Relaxed structures from a DFT study of the reaction Si2H6(g) → SiH3* + SiH3* (dissociative adsorption; the two halves go to the two atoms of one dimer) at whichever two nearby dimer atoms give the lowest path (bare Ge and bare Ge) on clean Si(001)-2×1, with its top three layers of Ge

They can include metastable forms and reference structures, such as a clean host or a free molecule. Learned potentials proposed many of the starting structures, and made any amorphous part.

A slab (Ge48H38Si66), relaxed in r2SCAN+rVV10 with the first 64 atoms held:
152
Lattice="15.3748 0 0 0 15.3748 0 0 0 27.5" pbc="T T F"
H 1.922 0.789 6
H 5.766 0.789 6
H 9.609 0.789 6
H 13.453 0.789 6
H 1.922 3.055 6
H 5.766 3.055 6
H 9.609 3.055 6
H 13.453 3.055 6
H 1.922 4.633 6
H 5.766 4.633 6
H 9.609 4.633 6
H 13.453 4.633 6
H 1.922 6.899 6
H 5.766 6.899 6
H 9.609 6.899 6
H 13.453 6.899 6
H 1.922 8.476 6
H 5.766 8.476 6
H 9.609 8.476 6
H 13.453 8.476 6
H 1.922 10.742 6
H 5.766 10.742 6
H 9.609 10.742 6
H 13.453 10.742 6
H 1.922 12.32 6
H 5.766 12.32 6
H 9.609 12.32 6
H 13.453 12.32 6
H 1.922 14.586 6
H 5.766 14.586 6
H 9.609 14.586 6
H 13.453 14.586 6
Si 1.922 1.922 6.968
Si 5.766 1.922 6.968
Si 9.609 1.922 6.968
Si 13.453 1.922 6.968
Si 1.922 5.766 6.968
Si 5.766 5.766 6.968
Si 9.609 5.766 6.968
Si 13.453 5.766 6.968
Si 1.922 9.609 6.968
Si 5.766 9.609 6.968
Si 9.609 9.609 6.968
Si 13.453 9.609 6.968
Si 1.922 13.453 6.968
Si 5.766 13.453 6.968
Si 9.609 13.453 6.968
Si 13.453 13.453 6.968
Si 0 1.922 8.327
Si 3.844 1.922 8.327
Si 7.687 1.922 8.327
Si 11.531 1.922 8.327
Si 0 5.766 8.327
Si 3.844 5.766 8.327
Si 7.687 5.766 8.327
Si 11.531 5.766 8.327
Si 0 9.609 8.327
Si 3.844 9.609 8.327
Si 7.687 9.609 8.327
Si 11.531 9.609 8.327
Si 0 13.453 8.327
Si 3.844 13.453 8.327
Si 7.687 13.453 8.327
Si 11.531 13.453 8.327
Si 3.859 0 9.682
Si 7.644 0 9.691
Si 11.547 0 9.682
Si 15.334 0 9.692
Si 3.883 3.843 9.691
Si 7.67 3.844 9.681
Si 11.574 3.842 9.688
Si 15.359 3.841 9.677
Si 3.86 7.688 9.68
Si 7.646 7.688 9.69
Si 11.55 7.688 9.678
Si 15.335 7.688 9.688
Si 3.884 11.53 9.692
Si 7.669 11.531 9.682
Si 11.574 11.531 9.69
Si 15.36 11.533 9.678
Si 1.912 -0.001 10.97
Si 9.598 0.001 10.967
Si 1.927 3.843 10.965
Si 9.62 3.843 10.961
Si 1.913 7.687 10.964
Si 9.602 7.69 10.962
Si 1.928 11.528 10.968
Si 9.619 11.532 10.965
Si 5.74 0 11.111
Si 13.43 -0.001 11.11
Si 5.787 3.845 11.11
Si 13.478 3.84 11.104
Si 5.743 7.689 11.109
Si 13.432 7.688 11.104
Si 5.787 11.529 11.113
Si 13.479 11.533 11.105
Ge 1.923 1.923 12.344
Ge 9.608 1.924 12.34
Ge 1.929 5.763 12.332
Ge 9.62 5.767 12.329
Ge 1.933 9.608 12.339
Ge 9.613 9.61 12.339
Ge 1.923 13.45 12.343
Ge 9.61 13.453 12.34
Ge 5.763 1.924 12.548
Ge 13.454 1.921 12.547
Ge 5.766 5.768 12.546
Ge 13.467 5.762 12.534
Ge 13.467 9.611 12.538
Ge 5.763 13.453 12.548
Ge 13.457 13.452 12.545
Ge 5.763 9.607 12.553
Ge 3.77 5.631 13.932
Ge 11.487 5.617 13.94
Ge 0.067 5.913 13.943
Ge 7.76 5.905 13.933
Ge 0.069 9.455 13.947
Ge 3.771 9.746 13.948
Ge 11.485 9.761 13.942
Ge 0.06 1.78 13.957
Ge 7.745 1.784 13.955
Ge 3.785 2.065 13.962
Ge 11.471 2.063 13.953
Ge 7.751 9.474 13.953
Ge 3.784 13.315 13.96
Ge 11.474 13.317 13.952
Ge 0.062 13.586 13.958
Ge 7.747 13.593 13.952
Ge 2.862 0.002 14.781
Ge 10.551 0.002 14.774
Ge 0.974 3.847 14.767
Ge 8.666 3.846 14.775
Ge 10.59 7.688 14.75
Ge 0.98 11.52 14.772
Ge 8.671 11.534 14.775
Ge 2.906 7.684 14.872
Ge 8.191 0 15.64
Ge 11.029 3.848 15.64
Ge 3.333 3.864 15.63
Ge 8.239 7.68 15.609
Ge 3.339 11.522 15.639
Ge 11.033 11.533 15.639
Ge 0.501 15.371 15.643
Ge 0.483 7.682 15.652
H 6.352 5.148 16.719
H 3.615 7.465 16.676
H 5.544 8.892 16.888
Si 4.802 7.814 17.582
Si 5.995 5.839 17.984
H 7.225 6.179 18.742
H 5.137 4.952 18.809
H 4.161 8.347 18.811

A slab (Ge48H38Si66), relaxed in r2SCAN+rVV10 with the first 64 atoms held:
152
Lattice="15.3748 0 0 0 15.3748 0 0 0 27.5" pbc="T T F"
H 1.922 0.789 6
H 5.766 0.789 6
H 9.609 0.789 6
H 13.453 0.789 6
H 1.922 3.055 6
H 5.766 3.055 6
H 9.609 3.055 6
H 13.453 3.055 6
H 1.922 4.633 6
H 5.766 4.633 6
H 9.609 4.633 6
H 13.453 4.633 6
H 1.922 6.899 6
H 5.766 6.899 6
H 9.609 6.899 6
H 13.453 6.899 6
H 1.922 8.476 6
H 5.766 8.476 6
H 9.609 8.476 6
H 13.453 8.476 6
H 1.922 10.742 6
H 5.766 10.742 6
H 9.609 10.742 6
H 13.453 10.742 6
H 1.922 12.32 6
H 5.766 12.32 6
H 9.609 12.32 6
H 13.453 12.32 6
H 1.922 14.586 6
H 5.766 14.586 6
H 9.609 14.586 6
H 13.453 14.586 6
Si 1.922 1.922 6.968
Si 5.766 1.922 6.968
Si 9.609 1.922 6.968
Si 13.453 1.922 6.968
Si 1.922 5.766 6.968
Si 5.766 5.766 6.968
Si 9.609 5.766 6.968
Si 13.453 5.766 6.968
Si 1.922 9.609 6.968
Si 5.766 9.609 6.968
Si 9.609 9.609 6.968
Si 13.453 9.609 6.968
Si 1.922 13.453 6.968
Si 5.766 13.453 6.968
Si 9.609 13.453 6.968
Si 13.453 13.453 6.968
Si 0 1.922 8.327
Si 3.844 1.922 8.327
Si 7.687 1.922 8.327
Si 11.531 1.922 8.327
Si 0 5.766 8.327
Si 3.844 5.766 8.327
Si 7.687 5.766 8.327
Si 11.531 5.766 8.327
Si 0 9.609 8.327
Si 3.844 9.609 8.327
Si 7.687 9.609 8.327
Si 11.531 9.609 8.327
Si 0 13.453 8.327
Si 3.844 13.453 8.327
Si 7.687 13.453 8.327
Si 11.531 13.453 8.327
Si 3.862 0 9.68
Si 7.651 -0.001 9.692
Si 11.552 0.002 9.679
Si 15.334 -0.001 9.692
Si 3.884 3.844 9.689
Si 7.67 3.844 9.68
Si 11.571 3.844 9.691
Si 15.356 3.844 9.681
Si 3.86 7.687 9.68
Si 7.648 7.688 9.691
Si 11.549 7.686 9.679
Si 15.332 7.687 9.691
Si 3.885 11.531 9.69
Si 7.671 11.531 9.68
Si 11.572 11.531 9.689
Si 15.357 11.532 9.681
Si 1.915 -0.001 10.966
Si 9.609 0.001 10.965
Si 1.929 3.845 10.964
Si 9.617 3.845 10.967
Si 1.912 7.686 10.965
Si 9.604 7.689 10.966
Si 1.931 11.533 10.965
Si 9.62 11.535 10.963
Si 5.786 3.845 11.107
Si 13.473 3.842 11.111
Si 5.743 7.687 11.108
Si 13.429 7.686 11.11
Si 5.787 11.531 11.107
Si 13.474 11.531 11.109
Si 5.745 15.373 11.108
Si 13.43 15.373 11.112
Ge 1.92 1.923 12.336
Ge 9.61 1.922 12.339
Ge 1.919 5.765 12.34
Ge 9.607 5.767 12.341
Ge 1.917 9.609 12.336
Ge 9.602 9.611 12.333
Ge 1.924 13.453 12.343
Ge 9.612 13.459 12.334
Ge 5.762 1.923 12.541
Ge 13.451 1.921 12.548
Ge 5.764 5.766 12.546
Ge 13.448 5.764 12.548
Ge 5.762 9.609 12.545
Ge 13.442 9.609 12.546
Ge 5.767 13.451 12.546
Ge 13.444 13.45 12.55
Ge 7.743 1.791 13.946
Ge 3.78 2.058 13.948
Ge 0.053 9.465 13.949
Ge 7.756 9.467 13.93
Ge 3.777 9.741 13.948
Ge 7.767 13.59 13.922
Ge 0.061 1.78 13.952
Ge 11.468 2.056 13.956
Ge 3.782 5.624 13.954
Ge 11.466 5.629 13.959
Ge 0.057 5.898 13.954
Ge 7.744 5.905 13.957
Ge 11.458 9.754 13.951
Ge 3.789 13.308 13.959
Ge 11.464 13.299 13.962
Ge 0.058 13.588 13.953
Ge 0.984 3.839 14.775
Ge 8.67 3.846 14.779
Ge 2.855 7.683 14.775
Ge 10.538 7.692 14.772
Ge 0.976 11.524 14.773
Ge 2.867 15.37 14.775
Ge 10.548 15.368 14.77
Ge 8.608 11.529 14.866
Ge 8.186 -0.001 15.612
Ge 3.343 3.839 15.641
Ge 11.03 3.842 15.644
Ge 0.496 7.684 15.64
Ge 8.177 7.7 15.635
Ge 3.335 11.52 15.638
Ge 0.509 15.371 15.64
Ge 11.029 11.521 15.662
H 7.644 11.406 16.552
H 6.022 13.139 16.966
Si 7.009 12.274 17.651
H 9.887 13.626 17.886
H 6.315 11.272 18.498
Si 8.725 13.406 18.778
H 8.204 14.7 19.28
H 9.145 12.56 19.925

A slab (Ge48H38Si66), relaxed in r2SCAN+rVV10 with the first 64 atoms held:
152
Lattice="15.3748 0 0 0 15.3748 0 0 0 27.5" pbc="T T F"
H 1.922 0.789 6
H 5.766 0.789 6
H 9.609 0.789 6
H 13.453 0.789 6
H 1.922 3.055 6
H 5.766 3.055 6
H 9.609 3.055 6
H 13.453 3.055 6
H 1.922 4.633 6
H 5.766 4.633 6
H 9.609 4.633 6
H 13.453 4.633 6
H 1.922 6.899 6
H 5.766 6.899 6
H 9.609 6.899 6
H 13.453 6.899 6
H 1.922 8.476 6
H 5.766 8.476 6
H 9.609 8.476 6
H 13.453 8.476 6
H 1.922 10.742 6
H 5.766 10.742 6
H 9.609 10.742 6
H 13.453 10.742 6
H 1.922 12.32 6
H 5.766 12.32 6
H 9.609 12.32 6
H 13.453 12.32 6
H 1.922 14.586 6
H 5.766 14.586 6
H 9.609 14.586 6
H 13.453 14.586 6
Si 1.922 1.922 6.968
Si 5.766 1.922 6.968
Si 9.609 1.922 6.968
Si 13.453 1.922 6.968
Si 1.922 5.766 6.968
Si 5.766 5.766 6.968
Si 9.609 5.766 6.968
Si 13.453 5.766 6.968
Si 1.922 9.609 6.968
Si 5.766 9.609 6.968
Si 9.609 9.609 6.968
Si 13.453 9.609 6.968
Si 1.922 13.453 6.968
Si 5.766 13.453 6.968
Si 9.609 13.453 6.968
Si 13.453 13.453 6.968
Si 0 1.922 8.327
Si 3.844 1.922 8.327
Si 7.687 1.922 8.327
Si 11.531 1.922 8.327
Si 0 5.766 8.327
Si 3.844 5.766 8.327
Si 7.687 5.766 8.327
Si 11.531 5.766 8.327
Si 0 9.609 8.327
Si 3.844 9.609 8.327
Si 7.687 9.609 8.327
Si 11.531 9.609 8.327
Si 0 13.453 8.327
Si 3.844 13.453 8.327
Si 7.687 13.453 8.327
Si 11.531 13.453 8.327
Si 3.859 0 9.681
Si 7.646 0.001 9.689
Si 11.549 0 9.681
Si 15.334 0.001 9.691
Si 3.884 3.843 9.69
Si 7.671 3.844 9.68
Si 11.574 3.843 9.69
Si 15.356 3.842 9.678
Si 3.859 7.688 9.68
Si 7.646 7.688 9.69
Si 11.549 7.688 9.681
Si 15.333 7.688 9.689
Si 3.882 11.53 9.692
Si 7.671 11.531 9.681
Si 11.574 11.53 9.692
Si 15.357 11.532 9.68
Si 1.912 0.002 10.968
Si 9.6 0 10.965
Si 1.926 3.842 10.962
Si 9.62 3.844 10.965
Si 1.911 7.691 10.964
Si 9.6 7.688 10.965
Si 1.926 11.529 10.967
Si 9.62 11.531 10.966
Si 5.743 0.002 11.107
Si 13.431 -0.001 11.11
Si 5.789 3.844 11.107
Si 13.477 3.843 11.108
Si 5.743 7.688 11.107
Si 13.432 7.688 11.109
Si 5.788 11.53 11.108
Si 13.478 11.528 11.111
Ge 1.924 1.925 12.343
Ge 9.611 1.922 12.338
Ge 1.925 5.763 12.327
Ge 9.613 5.766 12.339
Ge 1.928 9.612 12.341
Ge 9.612 9.608 12.341
Ge 1.922 13.452 12.338
Ge 9.612 13.453 12.339
Ge 5.766 1.923 12.546
Ge 13.457 1.921 12.547
Ge 5.768 5.766 12.542
Ge 13.461 5.765 12.543
Ge 5.768 9.609 12.547
Ge 5.77 13.455 12.539
Ge 13.457 13.451 12.546
Ge 13.465 9.607 12.552
Ge 3.771 5.623 13.92
Ge 11.478 5.627 13.95
Ge 0.071 5.906 13.944
Ge 7.749 5.899 13.95
Ge 3.776 9.754 13.936
Ge 3.789 13.326 13.943
Ge 7.748 13.589 13.95
Ge 0.063 1.78 13.959
Ge 7.749 1.779 13.952
Ge 3.788 2.069 13.958
Ge 11.473 2.062 13.952
Ge 0.072 9.453 13.963
Ge 7.748 9.464 13.954
Ge 11.476 9.75 13.953
Ge 11.474 13.315 13.953
Ge 0.064 13.585 13.954
Ge 2.865 0.007 14.776
Ge 10.553 0.001 14.773
Ge 0.986 3.844 14.771
Ge 8.671 3.839 14.772
Ge 10.557 7.687 14.775
Ge 0.984 11.523 14.775
Ge 8.666 11.527 14.771
Ge 2.924 7.685 14.856
Ge 11.031 3.845 15.639
Ge 3.348 3.866 15.632
Ge 8.195 7.68 15.638
Ge 3.35 11.543 15.621
Ge 11.023 11.532 15.638
Ge 0.506 15.369 15.641
Ge 8.192 15.371 15.639
Ge 0.506 7.67 15.654
H 3.892 7.457 16.542
H 5.336 9.233 17.271
Si 4.343 8.255 17.771
H 1.591 9.871 17.836
H 5.009 7.229 18.611
Si 2.469 9.19 18.815
H 1.72 8.105 19.496
H 2.944 10.169 19.824

A slab (Ge48H38Si66), relaxed in r2SCAN+rVV10 with the first 64 atoms held:
152
Lattice="15.3748 0 0 0 15.3748 0 0 0 27.5" pbc="T T F"
H 1.922 0.789 6
H 5.766 0.789 6
H 9.609 0.789 6
H 13.453 0.789 6
H 1.922 3.055 6
H 5.766 3.055 6
H 9.609 3.055 6
H 13.453 3.055 6
H 1.922 4.633 6
H 5.766 4.633 6
H 9.609 4.633 6
H 13.453 4.633 6
H 1.922 6.899 6
H 5.766 6.899 6
H 9.609 6.899 6
H 13.453 6.899 6
H 1.922 8.476 6
H 5.766 8.476 6
H 9.609 8.476 6
H 13.453 8.476 6
H 1.922 10.742 6
H 5.766 10.742 6
H 9.609 10.742 6
H 13.453 10.742 6
H 1.922 12.32 6
H 5.766 12.32 6
H 9.609 12.32 6
H 13.453 12.32 6
H 1.922 14.586 6
H 5.766 14.586 6
H 9.609 14.586 6
H 13.453 14.586 6
Si 1.922 1.922 6.968
Si 5.766 1.922 6.968
Si 9.609 1.922 6.968
Si 13.453 1.922 6.968
Si 1.922 5.766 6.968
Si 5.766 5.766 6.968
Si 9.609 5.766 6.968
Si 13.453 5.766 6.968
Si 1.922 9.609 6.968
Si 5.766 9.609 6.968
Si 9.609 9.609 6.968
Si 13.453 9.609 6.968
Si 1.922 13.453 6.968
Si 5.766 13.453 6.968
Si 9.609 13.453 6.968
Si 13.453 13.453 6.968
Si 0 1.922 8.327
Si 3.844 1.922 8.327
Si 7.687 1.922 8.327
Si 11.531 1.922 8.327
Si 0 5.766 8.327
Si 3.844 5.766 8.327
Si 7.687 5.766 8.327
Si 11.531 5.766 8.327
Si 0 9.609 8.327
Si 3.844 9.609 8.327
Si 7.687 9.609 8.327
Si 11.531 9.609 8.327
Si 0 13.453 8.327
Si 3.844 13.453 8.327
Si 7.687 13.453 8.327
Si 11.531 13.453 8.327
Si 7.651 -0.001 9.693
Si 11.547 0 9.676
Si 15.332 -0.001 9.693
Si 3.887 3.844 9.693
Si 7.671 3.844 9.676
Si 11.567 3.844 9.693
Si 15.354 3.846 9.686
Si 3.863 7.689 9.684
Si 7.652 7.687 9.686
Si 11.557 7.685 9.672
Si 15.334 7.688 9.695
Si 3.884 11.53 9.695
Si 7.661 11.533 9.672
Si 11.566 11.531 9.686
Si 15.356 11.529 9.685
Si 3.865 15.372 9.686
Si 9.614 7.694 10.944
Si 9.605 11.524 10.944
Si 1.931 3.847 10.966
Si 9.611 3.861 10.967
Si 1.914 7.691 10.971
Si 1.93 11.529 10.971
Si 1.913 15.372 10.966
Si 9.608 15.358 10.967
Si 5.797 3.846 11.111
Si 13.466 3.857 11.119
Si 5.752 7.698 11.108
Si 13.43 7.691 11.114
Si 5.788 11.528 11.115
Si 13.467 11.52 11.108
Si 5.752 15.362 11.119
Si 13.422 15.372 11.11
Ge 1.921 1.922 12.334
Ge 9.609 1.922 12.314
Ge 1.933 5.766 12.345
Ge 9.648 5.784 12.325
Ge 9.609 9.609 12.297
Ge 9.571 13.434 12.324
Ge 1.911 13.453 12.346
Ge 1.921 9.61 12.353
Ge 5.765 1.919 12.553
Ge 13.453 1.924 12.552
Ge 5.79 5.774 12.551
Ge 13.444 5.777 12.581
Ge 5.798 9.61 12.577
Ge 13.42 9.608 12.577
Ge 5.774 13.442 12.581
Ge 13.429 13.444 12.55
Ge 7.767 1.772 13.939
Ge 11.453 2.072 13.939
Ge 7.794 5.989 13.921
Ge 7.83 9.516 13.912
Ge 11.388 9.702 13.911
Ge 11.425 13.229 13.92
Ge 0.065 1.787 13.954
Ge 3.778 2.055 13.954
Ge 3.803 5.627 13.953
Ge 11.432 5.767 13.96
Ge 0.069 5.914 13.962
Ge 0.047 9.463 13.959
Ge 3.796 9.755 13.959
Ge 3.775 13.304 13.964
Ge 7.787 13.451 13.96
Ge 0.04 13.591 13.953
Ge 0.992 3.849 14.779
Ge 8.747 3.875 14.775
Ge 2.882 7.689 14.774
Ge 0.962 11.528 14.774
Ge 10.473 15.344 14.774
Ge 2.849 15.368 14.778
Ge 10.727 7.736 15.306
Ge 8.491 11.482 15.305
Ge 0.489 -0.001 15.645
Ge 3.353 3.843 15.643
Ge 11.055 3.887 15.663
Ge 0.529 7.69 15.655
Ge 8.229 7.733 15.711
Ge 3.314 11.527 15.655
Ge 10.989 11.485 15.71
Ge 8.165 15.331 15.663
H 13.227 8.579 17.165
H 5.991 10.635 17.161
Si 11.925 7.891 17.364
Si 7.29 11.329 17.362
H 12.177 6.536 17.921
H 7.031 12.684 17.914
H 11.114 8.666 18.337
H 8.102 10.56 18.34

A slab (Ge48H38Si66), relaxed in r2SCAN+rVV10 with the first 64 atoms held:
152
Lattice="15.3748 0 0 0 15.3748 0 0 0 27.5" pbc="T T F"
H 1.922 0.789 6
H 5.766 0.789 6
H 9.609 0.789 6
H 13.453 0.789 6
H 1.922 3.055 6
H 5.766 3.055 6
H 9.609 3.055 6
H 13.453 3.055 6
H 1.922 4.633 6
H 5.766 4.633 6
H 9.609 4.633 6
H 13.453 4.633 6
H 1.922 6.899 6
H 5.766 6.899 6
H 9.609 6.899 6
H 13.453 6.899 6
H 1.922 8.476 6
H 5.766 8.476 6
H 9.609 8.476 6
H 13.453 8.476 6
H 1.922 10.742 6
H 5.766 10.742 6
H 9.609 10.742 6
H 13.453 10.742 6
H 1.922 12.32 6
H 5.766 12.32 6
H 9.609 12.32 6
H 13.453 12.32 6
H 1.922 14.586 6
H 5.766 14.586 6
H 9.609 14.586 6
H 13.453 14.586 6
Si 1.922 1.922 6.968
Si 5.766 1.922 6.968
Si 9.609 1.922 6.968
Si 13.453 1.922 6.968
Si 1.922 5.766 6.968
Si 5.766 5.766 6.968
Si 9.609 5.766 6.968
Si 13.453 5.766 6.968
Si 1.922 9.609 6.968
Si 5.766 9.609 6.968
Si 9.609 9.609 6.968
Si 13.453 9.609 6.968
Si 1.922 13.453 6.968
Si 5.766 13.453 6.968
Si 9.609 13.453 6.968
Si 13.453 13.453 6.968
Si 0 1.922 8.327
Si 3.844 1.922 8.327
Si 7.687 1.922 8.327
Si 11.531 1.922 8.327
Si 0 5.766 8.327
Si 3.844 5.766 8.327
Si 7.687 5.766 8.327
Si 11.531 5.766 8.327
Si 0 9.609 8.327
Si 3.844 9.609 8.327
Si 7.687 9.609 8.327
Si 11.531 9.609 8.327
Si 0 13.453 8.327
Si 3.844 13.453 8.327
Si 7.687 13.453 8.327
Si 11.531 13.453 8.327
Si 7.652 -0.001 9.694
Si 11.55 0.001 9.674
Si 15.334 -0.001 9.694
Si 3.885 3.844 9.694
Si 7.668 3.843 9.675
Si 11.566 3.844 9.693
Si 15.354 3.846 9.684
Si 3.863 7.689 9.686
Si 7.651 7.688 9.687
Si 11.551 7.686 9.675
Si 15.335 7.688 9.693
Si 3.886 11.53 9.696
Si 7.665 11.533 9.676
Si 11.565 11.53 9.687
Si 15.357 11.53 9.684
Si 3.865 15.372 9.685
Si 1.929 3.848 10.968
Si 9.607 3.857 10.963
Si 1.914 7.688 10.97
Si 9.607 7.7 10.951
Si 1.931 11.531 10.97
Si 9.607 11.519 10.953
Si 1.916 15.371 10.968
Si 9.611 15.361 10.965
Si 5.795 3.848 11.112
Si 13.467 3.853 11.116
Si 5.751 7.699 11.112
Si 13.429 7.688 11.11
Si 5.79 11.527 11.118
Si 13.468 11.521 11.106
Si 5.752 15.363 11.119
Si 13.424 15.372 11.108
Ge 1.922 1.922 12.333
Ge 9.609 1.922 12.316
Ge 1.926 5.766 12.348
Ge 9.64 5.779 12.317
Ge 1.92 9.609 12.347
Ge 9.602 9.609 12.319
Ge 9.58 13.44 12.32
Ge 1.919 13.453 12.348
Ge 5.765 1.92 12.554
Ge 13.454 1.923 12.554
Ge 5.787 5.775 12.556
Ge 13.443 5.772 12.577
Ge 5.803 9.611 12.587
Ge 13.42 9.604 12.571
Ge 5.777 13.444 12.583
Ge 13.432 13.445 12.55
Ge 7.763 1.775 13.941
Ge 11.453 2.071 13.942
Ge 11.427 5.753 13.942
Ge 7.793 5.987 13.922
Ge 7.824 9.524 13.945
Ge 11.398 9.692 13.918
Ge 11.431 13.234 13.921
Ge 0.067 1.785 13.953
Ge 3.776 2.054 13.954
Ge 3.797 5.628 13.955
Ge 0.063 5.912 13.965
Ge 0.045 9.462 13.951
Ge 3.789 9.752 13.954
Ge 3.779 13.301 13.971
Ge 7.796 13.468 13.951
Ge 0.045 13.59 13.95
Ge 0.991 3.848 14.782
Ge 8.751 3.876 14.771
Ge 2.871 7.69 14.776
Ge 0.958 11.524 14.769
Ge 10.467 15.342 14.777
Ge 2.854 15.366 14.782
Ge 10.752 7.718 15.307
Ge 8.503 11.508 15.305
Ge 3.349 3.844 15.646
Ge 0.492 15.372 15.643
Ge 11.057 3.89 15.662
Ge 0.518 7.693 15.656
Ge 8.251 7.718 15.724
Ge 3.305 11.521 15.657
Ge 11.003 11.485 15.705
Ge 8.16 15.336 15.666
H 5.918 11.851 17.22
H 12.914 6.491 17.347
Si 12.08 7.721 17.298
H 12.975 8.907 17.302
Si 7.367 11.57 17.399
H 7.526 10.264 18.088
H 7.961 12.635 18.248
H 11.22 7.763 18.508

A slab (Ge48H38Si66), relaxed in r2SCAN+rVV10 with the first 64 atoms held:
152
Lattice="15.3748 0 0 0 15.3748 0 0 0 27.5" pbc="T T F"
H 1.922 0.789 6
H 5.766 0.789 6
H 9.609 0.789 6
H 13.453 0.789 6
H 1.922 3.055 6
H 5.766 3.055 6
H 9.609 3.055 6
H 13.453 3.055 6
H 1.922 4.633 6
H 5.766 4.633 6
H 9.609 4.633 6
H 13.453 4.633 6
H 1.922 6.899 6
H 5.766 6.899 6
H 9.609 6.899 6
H 13.453 6.899 6
H 1.922 8.476 6
H 5.766 8.476 6
H 9.609 8.476 6
H 13.453 8.476 6
H 1.922 10.742 6
H 5.766 10.742 6
H 9.609 10.742 6
H 13.453 10.742 6
H 1.922 12.32 6
H 5.766 12.32 6
H 9.609 12.32 6
H 13.453 12.32 6
H 1.922 14.586 6
H 5.766 14.586 6
H 9.609 14.586 6
H 13.453 14.586 6
Si 1.922 1.922 6.968
Si 5.766 1.922 6.968
Si 9.609 1.922 6.968
Si 13.453 1.922 6.968
Si 1.922 5.766 6.968
Si 5.766 5.766 6.968
Si 9.609 5.766 6.968
Si 13.453 5.766 6.968
Si 1.922 9.609 6.968
Si 5.766 9.609 6.968
Si 9.609 9.609 6.968
Si 13.453 9.609 6.968
Si 1.922 13.453 6.968
Si 5.766 13.453 6.968
Si 9.609 13.453 6.968
Si 13.453 13.453 6.968
Si 0 1.922 8.327
Si 3.844 1.922 8.327
Si 7.687 1.922 8.327
Si 11.531 1.922 8.327
Si 0 5.766 8.327
Si 3.844 5.766 8.327
Si 7.687 5.766 8.327
Si 11.531 5.766 8.327
Si 0 9.609 8.327
Si 3.844 9.609 8.327
Si 7.687 9.609 8.327
Si 11.531 9.609 8.327
Si 0 13.453 8.327
Si 3.844 13.453 8.327
Si 7.687 13.453 8.327
Si 11.531 13.453 8.327
Si 3.863 0 9.683
Si 7.648 0 9.693
Si 11.546 0 9.684
Si 15.333 0 9.69
Si 3.882 3.842 9.688
Si 7.672 3.842 9.678
Si 11.573 3.842 9.69
Si 15.355 3.845 9.683
Si 3.858 7.687 9.681
Si 7.652 7.687 9.684
Si 11.554 7.687 9.68
Si 15.332 7.687 9.693
Si 3.88 11.532 9.688
Si 7.669 11.534 9.676
Si 11.573 11.533 9.689
Si 15.355 11.531 9.682
Si 1.913 0 10.966
Si 9.598 -0.001 10.975
Si 1.93 3.845 10.965
Si 9.618 3.848 10.963
Si 1.912 7.687 10.97
Si 9.603 7.685 10.959
Si 1.929 11.53 10.967
Si 9.615 11.532 10.957
Si 5.747 -0.001 11.114
Si 13.431 0 11.11
Si 5.787 3.837 11.101
Si 13.473 3.85 11.115
Si 5.75 7.687 11.098
Si 13.433 7.687 11.119
Si 5.785 11.538 11.1
Si 13.473 11.524 11.114
Ge 1.922 1.923 12.339
Ge 9.612 1.929 12.342
Ge 1.926 5.764 12.343
Ge 9.659 5.764 12.325
Ge 1.922 9.61 12.345
Ge 9.65 9.614 12.311
Ge 9.614 13.446 12.345
Ge 1.923 13.453 12.339
Ge 13.456 1.923 12.546
Ge 5.753 5.763 12.528
Ge 5.748 9.611 12.527
Ge 13.455 13.451 12.545
Ge 5.769 1.924 12.551
Ge 13.44 5.764 12.564
Ge 13.439 9.61 12.562
Ge 5.769 13.45 12.551
Ge 7.766 5.793 13.882
Ge 7.765 9.575 13.873
Ge 11.435 9.705 13.94
Ge 0.062 1.781 13.955
Ge 7.752 1.774 13.961
Ge 3.784 2.062 13.953
Ge 11.475 2.063 13.956
Ge 3.789 5.625 13.958
Ge 11.445 5.674 13.961
Ge 0.06 5.902 13.953
Ge 0.056 9.465 13.958
Ge 3.785 9.751 13.959
Ge 3.785 13.314 13.954
Ge 11.478 13.315 13.96
Ge 0.062 13.587 13.953
Ge 7.752 13.593 13.962
Ge 2.863 0 14.774
Ge 10.552 0.002 14.777
Ge 0.983 3.843 14.777
Ge 8.726 3.799 14.81
Ge 2.871 7.687 14.779
Ge 0.981 11.525 14.777
Ge 8.723 11.567 14.809
Ge 8.439 7.687 15.229
Ge 10.928 7.697 15.201
Ge 3.345 3.841 15.645
Ge 11.085 3.861 15.64
Ge 0.513 7.683 15.645
Ge 3.343 11.535 15.646
Ge 11.086 11.506 15.633
Ge 0.505 15.371 15.641
Ge 8.192 15.372 15.645
H 5.835 7.572 17.04
Si 7.293 7.715 17.302
Si 11.708 7.808 17.447
H 13.038 8.468 17.482
H 11.823 6.445 18.023
H 7.534 9 18.007
H 7.745 6.588 18.158
H 10.751 8.596 18.268
